Relaxed surfaces of SbVO5 (P41212)

Miller indices refer to the conventional cell with roughly a = 9.2 Å, c = 5.0 Å. A slab's termination, or an adsorbate's site, needn't be the most stable one. Unless it was free, the lattice is the bulk crystal's, which may come from another functional.

A (201) slab with H2O added as an adsorbate (2 H, 61 O, 12 Sb and 12 V atoms), relaxed in r2SCAN+rVV10+U with the first 24 atoms held:
87
Lattice="9.2452 0 0 0 13.6651 0 0 0 26.7846" pbc="T T F"
O 2.466 9.889 6.075
O 6.929 5.8 7.305
O 1.394 7.506 7.407
O 1.485 3.18 7.614
V 1.974 9.667 7.558
O 4.434 0.845 7.699
O 0.228 10.107 7.738
Sb 3.528 12.686 8.015
O 4.182 3.535 8.226
O 2.455 8.039 8.383
O 6.872 3.308 8.518
O 2.82 10.748 8.558
Sb 5.404 2.104 8.714
V 2.491 3.74 8.692
V 7.113 5.075 8.685
O 6.824 0.647 8.978
O 2.261 5.459 9.004
O 7.769 11.663 8.969
Sb 0.856 6.726 9.17
O 5.065 12.227 9.249
O 8.773 5.353 9.27
Sb 8.625 9.993 9.443
O 8.727 8.059 9.453
O 2.55 13.314 9.649
V 6.619 12.78 9.661
O 5.995 5.774 9.854
O 2.298 2.788 10.178
O 5.015 1.985 10.571
O 0.723 10.552 10.633
O 7.109 9.681 10.678
O 1.405 7.009 11.026
O 0.294 0.065 11.173
V 1.993 13.44 11.251
O 4.018 4.624 11.37
O 6.826 12.878 11.351
O 4.207 7.324 11.516
Sb 3.576 2.763 11.653
Sb 5.514 5.776 11.742
O 6.983 7.129 11.955
O 2.911 0.949 12.08
V 2.623 7.558 12.095
O 7.538 1.709 12.225
O 6.803 4.314 12.173
V 7.254 8.789 12.162
O 2.196 12.03 12.224
O 2.379 9.226 12.352
Sb 0.913 10.561 12.58
Sb 8.194 13.556 12.644
O 8.85 9.011 12.727
O 2.194 3.391 12.945
O 8.644 11.691 12.944
O 4.919 2.58 13.14
V 6.615 2.871 13.085
O 6.05 9.398 13.212
O 2.466 6.652 13.557
O 5.261 5.872 13.68
O 0.399 0.623 13.757
O 6.899 13.548 14.103
O 1.359 10.516 14.471
V 2.049 3.47 14.64
O 7.191 2.957 14.69
O 4.122 8.314 14.79
Sb 3.894 6.376 14.913
O 4.154 11.02 14.994
O 0.51 4.054 15.06
Sb 5.487 9.628 15.07
O 2.243 1.923 15.327
O 3.22 4.577 15.273
O 6.885 10.891 15.277
Sb 0.79 0.518 15.615
V 2.499 11.175 15.616
V 7.074 12.613 15.596
O 7.489 5.545 15.651
O 7.091 8.282 15.814
O 2.187 12.908 15.949
O 8.747 12.81 16.109
Sb 8.203 3.629 16.277
O 2.306 7.034 16.339
H 2.201 8.006 16.305
O 4.902 6.213 16.541
O 9.097 1.807 16.627
V 6.652 6.643 16.633
O 6.031 13.156 16.652
O 6.062 8.822 16.818
O 2.377 10.235 16.893
H 2.654 6.844 17.225
O 7.185 6.456 18.113

A (201) slab with H2O added as an adsorbate (2 H, 61 O, 12 Sb and 12 V atoms), relaxed in r2SCAN+rVV10+U with the first 24 atoms held:
87
Lattice="9.2452 0 0 0 13.6651 0 0 0 26.7846" pbc="T T F"
O 2.466 9.889 6.075
O 6.929 5.8 7.305
O 1.394 7.506 7.407
O 1.485 3.18 7.614
V 1.974 9.667 7.558
O 4.434 0.845 7.699
O 0.228 10.107 7.738
Sb 3.528 12.686 8.015
O 4.182 3.535 8.226
O 2.455 8.039 8.383
O 6.872 3.308 8.518
O 2.82 10.748 8.558
Sb 5.404 2.104 8.714
V 2.491 3.74 8.692
V 7.113 5.075 8.685
O 6.824 0.647 8.978
O 2.261 5.459 9.004
O 7.769 11.663 8.969
Sb 0.856 6.726 9.17
O 5.065 12.227 9.249
O 8.773 5.353 9.27
Sb 8.625 9.993 9.443
O 8.727 8.059 9.453
O 2.55 13.314 9.649
V 6.617 12.779 9.656
O 5.981 5.832 9.803
O 2.293 2.784 10.171
O 5.004 1.982 10.569
O 0.728 10.53 10.641
O 7.117 9.691 10.701
O 1.416 7.01 11.03
O 0.283 0.042 11.149
V 1.986 13.442 11.249
O 4.018 4.631 11.32
O 6.806 12.861 11.348
O 4.207 7.319 11.557
Sb 3.568 2.774 11.651
Sb 5.526 5.768 11.684
O 6.823 4.306 12.037
O 6.957 7.148 11.966
O 2.891 0.962 12.082
V 2.618 7.553 12.119
O 7.506 1.678 12.191
V 7.253 8.804 12.189
O 2.187 12.033 12.224
O 2.379 9.217 12.37
Sb 0.909 10.556 12.595
Sb 8.183 13.54 12.621
O 8.859 8.992 12.727
O 2.178 3.439 12.909
O 8.625 11.677 12.929
V 6.629 2.896 13.017
O 4.921 2.624 13.132
O 6.099 9.433 13.291
O 5.309 5.755 13.636
O 2.45 6.637 13.591
O 0.374 0.652 13.708
O 6.899 13.498 14.096
O 1.316 10.512 14.487
O 7.235 3.039 14.586
V 1.968 3.525 14.604
O 4.123 8.252 14.748
Sb 3.964 6.317 14.828
O 0.438 4.079 14.986
O 4.108 10.954 15.031
Sb 5.455 9.593 15.133
O 2.191 1.983 15.311
O 3.147 4.62 15.284
O 6.78 10.919 15.473
Sb 0.777 0.559 15.564
V 2.451 11.232 15.616
V 7.096 12.638 15.617
O 7.242 5.526 15.757
O 2.224 13 15.812
O 7.009 8.26 15.908
O 8.794 12.762 16.006
Sb 8.11 3.621 16.331
H 5.246 2.716 16.53
O 8.999 1.773 16.578
O 4.706 6.253 16.583
O 6.176 13.401 16.683
V 6.469 6.644 16.765
H 6.11 1.499 16.95
O 5.948 8.774 16.9
O 6.046 2.481 17.019
O 2.262 10.487 16.987
O 6.982 6.397 18.238

A (201) slab with H2O added as an adsorbate (2 H, 61 O, 12 Sb and 12 V atoms), relaxed in r2SCAN+rVV10+U with the first 24 atoms held:
87
Lattice="9.2452 0 0 0 13.6651 0 0 0 26.7846" pbc="T T F"
O 2.466 9.889 6.075
O 6.929 5.8 7.305
O 1.394 7.506 7.407
O 1.485 3.18 7.614
V 1.974 9.667 7.558
O 4.434 0.845 7.699
O 0.228 10.107 7.738
Sb 3.528 12.686 8.015
O 4.182 3.535 8.226
O 2.455 8.039 8.383
O 6.872 3.308 8.518
O 2.82 10.748 8.558
Sb 5.404 2.104 8.714
V 2.491 3.74 8.692
V 7.113 5.075 8.685
O 6.824 0.647 8.978
O 2.261 5.459 9.004
O 7.769 11.663 8.969
Sb 0.856 6.726 9.17
O 5.065 12.227 9.249
O 8.773 5.353 9.27
Sb 8.625 9.993 9.443
O 8.727 8.059 9.453
O 2.55 13.314 9.649
V 6.619 12.781 9.659
O 5.996 5.724 9.89
O 2.327 2.788 10.178
O 5.047 2.025 10.579
O 0.719 10.544 10.642
O 7.115 9.674 10.688
O 1.398 7.036 11.011
O 0.304 0.072 11.176
O 6.827 12.883 11.348
V 2.004 13.434 11.254
O 4.002 4.646 11.488
O 4.228 7.351 11.455
Sb 3.594 2.76 11.664
Sb 5.506 5.806 11.788
O 7.039 7.107 11.916
O 2.959 0.921 12.06
V 2.644 7.58 12.053
O 7.551 1.719 12.234
V 7.277 8.76 12.152
O 2.197 12.028 12.234
O 6.777 4.345 12.262
O 2.398 9.245 12.365
Sb 0.916 10.559 12.594
Sb 8.199 13.559 12.636
O 8.856 9 12.73
O 2.158 3.289 12.919
O 8.638 11.688 12.939
V 6.626 2.867 13.117
O 4.936 2.548 13.16
O 6.026 9.294 13.216
O 2.505 6.667 13.483
O 5.279 6.122 13.726
O 0.401 0.622 13.753
O 6.889 13.527 14.087
O 1.317 10.506 14.495
V 2.159 3.412 14.621
O 7.239 2.962 14.709
O 4.121 11.064 14.9
Sb 3.818 6.381 14.965
Sb 5.411 9.66 14.997
O 0.665 4.056 15.093
O 3.457 4.441 15.079
O 4.035 8.351 15.054
O 2.296 1.864 15.331
O 6.828 10.868 15.335
O 7.747 5.623 15.435
Sb 0.795 0.533 15.609
V 2.478 11.195 15.605
V 7.065 12.616 15.589
O 2.173 12.914 15.949
O 8.733 12.83 16.091
Sb 8.311 3.673 16.252
O 7.755 8.386 16.298
O 5.192 6.05 16.447
O 2.488 6.573 16.358
O 6.314 8.526 16.434
V 7.058 6.682 16.539
H 2.271 7.51 16.467
O 9.121 1.828 16.628
O 6.043 13.205 16.637
O 2.423 10.338 16.928
H 4.718 6.042 17.291
O 7.424 6.151 17.988

A (201) slab (60 O, 12 Sb and 12 V atoms), relaxed in r2SCAN+rVV10+U with the first 24 atoms held:
84
Lattice="9.2452 0 0 0 13.6651 0 0 0 26.7846" pbc="T T F"
O 2.466 9.889 6.075
O 6.929 5.8 7.305
O 1.394 7.506 7.407
O 1.485 3.18 7.614
V 1.974 9.667 7.558
O 4.434 0.845 7.699
O 0.228 10.107 7.738
Sb 3.528 12.686 8.015
O 4.182 3.535 8.226
O 2.455 8.039 8.383
O 6.872 3.308 8.518
O 2.82 10.748 8.558
Sb 5.404 2.104 8.714
V 2.491 3.74 8.692
V 7.113 5.075 8.685
O 6.824 0.647 8.978
O 2.261 5.459 9.004
O 7.769 11.663 8.969
Sb 0.856 6.726 9.17
O 5.065 12.227 9.249
O 8.773 5.353 9.27
Sb 8.625 9.993 9.443
O 8.727 8.059 9.453
O 2.55 13.314 9.649
V 6.617 12.78 9.66
O 5.954 5.811 9.781
O 2.283 2.794 10.175
O 5.001 1.996 10.57
O 0.734 10.518 10.64
O 7.135 9.684 10.731
O 1.425 7.011 11.025
O 0.276 0.044 11.162
V 1.98 13.446 11.248
O 4.008 4.65 11.359
O 6.81 12.864 11.351
O 4.245 7.348 11.496
Sb 3.558 2.784 11.649
Sb 5.532 5.781 11.666
O 7.058 7.093 11.856
O 6.795 4.289 12.041
O 2.88 0.971 12.077
V 2.657 7.557 12.087
O 7.492 1.676 12.237
V 7.29 8.736 12.178
O 2.193 12.036 12.217
O 2.403 9.218 12.37
Sb 0.925 10.551 12.594
Sb 8.18 13.533 12.643
O 8.876 8.976 12.739
O 2.182 3.451 12.924
O 8.637 11.666 12.929
V 6.595 2.895 13.034
O 4.893 2.623 13.135
O 6.057 9.182 13.307
O 5.39 5.9 13.614
O 2.565 6.648 13.552
O 0.372 0.65 13.723
O 6.898 13.468 14.113
O 1.352 10.529 14.483
O 7.153 3.086 14.625
V 2.011 3.559 14.617
Sb 4.05 6.351 14.864
O 0.463 4.109 15.009
O 4.005 8.302 14.968
O 4.16 11.032 14.971
Sb 5.424 9.619 15.087
O 2.198 2.024 15.312
O 3.159 4.686 15.291
O 6.908 10.783 15.313
Sb 0.761 0.59 15.583
V 2.487 11.285 15.588
V 7.128 12.53 15.597
O 7.605 5.692 15.683
O 2.227 13.038 15.779
O 8.801 12.796 16.071
Sb 8.149 3.733 16.251
O 4.988 6.13 16.485
O 9.017 1.856 16.562
O 7.522 8.351 16.674
O 6.092 8.597 16.699
O 6.107 13.076 16.667
V 6.739 6.654 16.809
O 2.339 10.55 16.966
O 7.04 6.048 18.239

A (201) slab with NH3 added as an adsorbate (3 H, 1 N, 60 O, 12 Sb and 12 V atoms), relaxed in r2SCAN+rVV10+U with the first 24 atoms held:
88
Lattice="9.2452 0 0 0 13.6651 0 0 0 26.7846" pbc="T T F"
O 2.466 9.889 6.075
O 6.929 5.8 7.305
O 1.394 7.506 7.407
O 1.485 3.18 7.614
V 1.974 9.667 7.558
O 4.434 0.845 7.699
O 0.228 10.107 7.738
Sb 3.528 12.686 8.015
O 4.182 3.535 8.226
O 2.455 8.039 8.383
O 6.872 3.308 8.518
O 2.82 10.748 8.558
Sb 5.404 2.104 8.714
V 2.491 3.74 8.692
V 7.113 5.075 8.685
O 6.824 0.647 8.978
O 2.261 5.459 9.004
O 7.769 11.663 8.969
Sb 0.856 6.726 9.17
O 5.065 12.227 9.249
O 8.773 5.353 9.27
Sb 8.625 9.993 9.443
O 8.727 8.059 9.453
O 2.55 13.314 9.649
V 6.617 12.779 9.656
O 5.985 5.838 9.804
O 2.305 2.776 10.166
O 5.015 1.977 10.571
O 0.725 10.53 10.645
O 7.118 9.692 10.707
O 1.414 7.017 11.029
O 0.286 0.05 11.159
O 4.028 4.627 11.311
O 6.805 12.867 11.348
V 1.988 13.444 11.25
Sb 3.579 2.77 11.649
O 4.203 7.321 11.559
Sb 5.526 5.771 11.684
O 6.83 4.319 12.045
O 6.954 7.154 11.973
O 2.905 0.956 12.082
V 2.613 7.562 12.117
O 7.508 1.689 12.198
V 7.248 8.809 12.198
O 2.186 12.035 12.225
O 2.376 9.225 12.373
Sb 0.905 10.564 12.6
Sb 8.176 13.547 12.626
O 8.854 8.998 12.738
O 2.183 3.429 12.887
O 8.62 11.682 12.931
V 6.639 2.91 13.028
O 4.93 2.637 13.139
O 6.088 9.429 13.3
O 5.295 5.756 13.635
O 2.434 6.647 13.59
O 0.359 0.653 13.722
O 6.882 13.499 14.092
O 1.317 10.523 14.491
O 7.24 3.053 14.599
V 1.95 3.526 14.58
O 4.118 8.254 14.749
Sb 3.945 6.318 14.82
O 0.429 4.103 14.902
Sb 5.441 9.6 15.142
O 4.1 10.966 15.072
O 2.146 1.996 15.33
O 3.133 4.621 15.274
O 6.79 10.9 15.463
Sb 0.733 0.58 15.584
V 2.432 11.252 15.635
V 7.067 12.632 15.615
O 7.163 5.531 15.747
O 2.184 13.015 15.832
O 6.996 8.258 15.957
O 8.758 12.782 16.039
H 5.278 3.115 16.308
Sb 8.108 3.681 16.352
O 8.939 1.792 16.586
O 4.655 6.255 16.594
O 6.116 13.362 16.666
H 6.033 1.745 16.849
V 6.418 6.642 16.777
N 5.993 2.766 16.943
O 5.91 8.773 16.915
O 2.227 10.508 17.004
H 5.707 2.995 17.889
O 6.919 6.322 18.246

A (201) slab with NH3 added as an adsorbate (3 H, 1 N, 60 O, 12 Sb and 12 V atoms), relaxed in r2SCAN+rVV10+U with the first 24 atoms held:
88
Lattice="9.2452 0 0 0 13.6651 0 0 0 26.7846" pbc="T T F"
O 2.466 9.889 6.075
O 6.929 5.8 7.305
O 1.394 7.506 7.407
O 1.485 3.18 7.614
V 1.974 9.667 7.558
O 4.434 0.845 7.699
O 0.228 10.107 7.738
Sb 3.528 12.686 8.015
O 4.182 3.535 8.226
O 2.455 8.039 8.383
O 6.872 3.308 8.518
O 2.82 10.748 8.558
Sb 5.404 2.104 8.714
V 2.491 3.74 8.692
V 7.113 5.075 8.685
O 6.824 0.647 8.978
O 2.261 5.459 9.004
O 7.769 11.663 8.969
Sb 0.856 6.726 9.17
O 5.065 12.227 9.249
O 8.773 5.353 9.27
Sb 8.625 9.993 9.443
O 8.727 8.059 9.453
O 2.55 13.314 9.649
V 6.623 12.779 9.67
O 5.96 5.821 9.784
O 2.266 2.788 10.174
O 4.988 1.986 10.566
O 0.695 10.581 10.65
O 7.106 9.677 10.685
O 1.412 6.98 11.031
O 0.309 0.055 11.214
O 3.995 4.634 11.322
V 2.003 13.428 11.259
O 6.869 12.847 11.358
O 4.226 7.321 11.523
Sb 3.544 2.774 11.642
Sb 5.517 5.761 11.664
O 6.986 7.109 11.924
O 6.795 4.286 12.026
O 2.888 0.962 12.093
V 2.634 7.554 12.085
O 7.445 1.672 12.199
V 7.26 8.767 12.156
O 2.223 12.008 12.213
O 2.392 9.217 12.273
Sb 0.921 10.553 12.596
O 8.858 8.999 12.702
Sb 8.2 13.574 12.686
O 2.18 3.45 12.941
V 6.574 2.89 13.016
O 8.712 11.73 13.042
O 4.873 2.626 13.127
O 6.091 9.356 13.259
O 5.317 5.767 13.618
O 2.489 6.694 13.591
O 0.263 0.833 13.798
O 6.887 13.491 14.135
O 1.413 10.354 14.46
O 7.124 3.049 14.613
V 1.969 3.573 14.625
Sb 4.001 6.351 14.825
O 4.161 8.283 14.815
O 0.413 4.124 15.006
Sb 5.542 9.599 15.123
O 4.221 10.971 15.058
O 2.234 13.009 15.078
O 3.1 4.706 15.311
O 6.944 10.86 15.34
O 2.196 2.073 15.39
V 2.518 11.334 15.422
Sb 0.815 0.59 15.629
O 7.396 5.64 15.643
V 7.152 12.586 15.626
O 7.113 8.308 15.945
O 8.841 12.804 16.092
Sb 8.116 3.664 16.239
O 8.946 1.862 16.525
O 4.831 6.226 16.538
V 6.586 6.662 16.708
O 6.145 13.139 16.718
O 6.024 8.811 16.908
O 2.209 11.082 16.965
N 1.721 0.256 17.624
H 2.633 0.699 17.689
H 1.83 12.909 17.755
O 7.108 6.344 18.171
H 1.098 0.641 18.326

A (201) slab with NH3 added as an adsorbate (3 H, 1 N, 60 O, 12 Sb and 12 V atoms), relaxed in r2SCAN+rVV10+U with the first 24 atoms held:
88
Lattice="9.2452 0 0 0 13.6651 0 0 0 26.7846" pbc="T T F"
O 2.466 9.889 6.075
O 6.929 5.8 7.305
O 1.394 7.506 7.407
O 1.485 3.18 7.614
V 1.974 9.667 7.558
O 4.434 0.845 7.699
O 0.228 10.107 7.738
Sb 3.528 12.686 8.015
O 4.182 3.535 8.226
O 2.455 8.039 8.383
O 6.872 3.308 8.518
O 2.82 10.748 8.558
Sb 5.404 2.104 8.714
V 2.491 3.74 8.692
V 7.113 5.075 8.685
O 6.824 0.647 8.978
O 2.261 5.459 9.004
O 7.769 11.663 8.969
Sb 0.856 6.726 9.17
O 5.065 12.227 9.249
O 8.773 5.353 9.27
Sb 8.625 9.993 9.443
O 8.727 8.059 9.453
O 2.55 13.314 9.649
V 6.62 12.784 9.662
O 5.991 5.736 9.877
O 2.341 2.782 10.179
O 5.063 2.024 10.579
O 0.724 10.521 10.647
O 7.116 9.699 10.706
O 1.382 7.022 11.016
O 0.333 0.11 11.173
V 2.026 13.438 11.258
O 4.21 7.355 11.43
O 6.838 12.92 11.351
O 4.005 4.643 11.484
Sb 3.611 2.756 11.664
Sb 5.499 5.824 11.769
O 7.02 7.137 11.912
O 3.002 0.911 12.064
V 2.633 7.557 12.059
O 7.612 1.776 12.215
O 6.788 4.372 12.24
V 7.23 8.792 12.182
O 2.202 12.019 12.219
O 2.354 9.213 12.41
Sb 0.903 10.565 12.597
Sb 8.226 13.605 12.622
O 8.802 9.045 12.788
O 2.161 3.26 12.921
O 8.65 11.732 12.912
O 4.978 2.559 13.147
V 6.663 2.901 13.105
O 5.945 9.264 13.235
O 2.537 6.591 13.452
O 5.27 6.116 13.708
O 0.441 0.605 13.769
O 6.932 13.656 14.09
O 1.343 10.567 14.495
V 2.161 3.362 14.623
O 7.29 3.029 14.695
O 4.15 11.141 14.791
O 4.047 8.394 14.949
Sb 3.829 6.253 14.982
Sb 5.49 9.787 15.048
O 3.51 4.31 15.08
O 6.963 10.974 15.062
O 0.717 4.109 15.152
O 2.298 1.826 15.341
V 7.082 12.665 15.543
Sb 0.788 0.52 15.637
O 7.709 5.658 15.593
H 3.342 8.565 15.619
V 2.544 11.245 15.566
H 1.424 6.57 15.808
O 6.846 8.419 15.955
O 2.169 12.915 16.039
N 2.327 6.858 16.173
O 8.716 12.863 16.165
Sb 8.329 3.696 16.269
O 5.04 6.166 16.486
O 9.132 1.849 16.63
V 6.743 6.639 16.579
O 5.964 13.073 16.583
O 2.624 10.278 16.817
O 5.886 9.175 16.889
H 2.443 6.496 17.115
O 7.221 6.468 18.079

A (201) slab with NH3 added as an adsorbate (3 H, 1 N, 60 O, 12 Sb and 12 V atoms), relaxed in r2SCAN+rVV10+U with the first 24 atoms held:
88
Lattice="9.2452 0 0 0 13.6651 0 0 0 26.7846" pbc="T T F"
O 2.466 9.889 6.075
O 6.929 5.8 7.305
O 1.394 7.506 7.407
O 1.485 3.18 7.614
V 1.974 9.667 7.558
O 4.434 0.845 7.699
O 0.228 10.107 7.738
Sb 3.528 12.686 8.015
O 4.182 3.535 8.226
O 2.455 8.039 8.383
O 6.872 3.308 8.518
O 2.82 10.748 8.558
Sb 5.404 2.104 8.714
V 2.491 3.74 8.692
V 7.113 5.075 8.685
O 6.824 0.647 8.978
O 2.261 5.459 9.004
O 7.769 11.663 8.969
Sb 0.856 6.726 9.17
O 5.065 12.227 9.249
O 8.773 5.353 9.27
Sb 8.625 9.993 9.443
O 8.727 8.059 9.453
O 2.55 13.314 9.649
V 6.62 12.78 9.66
O 5.99 5.766 9.854
O 2.302 2.791 10.181
O 5.021 1.999 10.573
O 0.722 10.545 10.639
O 7.111 9.685 10.681
O 1.403 7.014 11.021
O 0.302 0.068 11.17
V 2 13.439 11.252
O 4.01 4.634 11.396
O 6.829 12.879 11.35
O 4.216 7.336 11.489
Sb 3.578 2.768 11.657
Sb 5.511 5.788 11.745
O 6.997 7.127 11.937
O 2.925 0.946 12.077
V 2.634 7.558 12.079
O 7.546 1.715 12.209
O 6.802 4.322 12.165
V 7.253 8.787 12.161
O 2.197 12.029 12.225
O 2.377 9.221 12.363
Sb 0.912 10.558 12.588
Sb 8.199 13.562 12.636
O 8.844 9.014 12.742
O 2.18 3.367 12.95
O 8.65 11.699 12.947
O 4.931 2.585 13.141
V 6.627 2.878 13.072
O 6.032 9.37 13.205
O 2.494 6.63 13.52
O 0.404 0.632 13.75
O 5.277 5.922 13.684
O 6.905 13.566 14.097
O 1.355 10.505 14.481
V 2.086 3.453 14.649
O 7.236 2.988 14.665
O 4.113 8.318 14.837
Sb 3.894 6.376 14.933
O 4.153 11.02 14.983
O 0.584 4.111 15.143
Sb 5.484 9.629 15.065
O 3.309 4.515 15.228
O 6.884 10.898 15.236
O 2.254 1.907 15.335
Sb 0.79 0.513 15.608
V 2.502 11.18 15.612
V 7.079 12.614 15.579
O 7.574 5.584 15.664
O 7.114 8.298 15.804
H 1.327 6.575 15.893
O 2.194 12.913 15.93
O 8.75 12.806 16.102
Sb 8.218 3.635 16.275
N 2.212 6.922 16.262
H 2.168 7.941 16.341
O 4.954 6.195 16.531
O 9.101 1.808 16.616
V 6.682 6.662 16.632
O 6.04 13.148 16.642
O 6.088 8.837 16.807
O 2.386 10.282 16.914
H 2.367 6.533 17.188
O 7.215 6.502 18.116
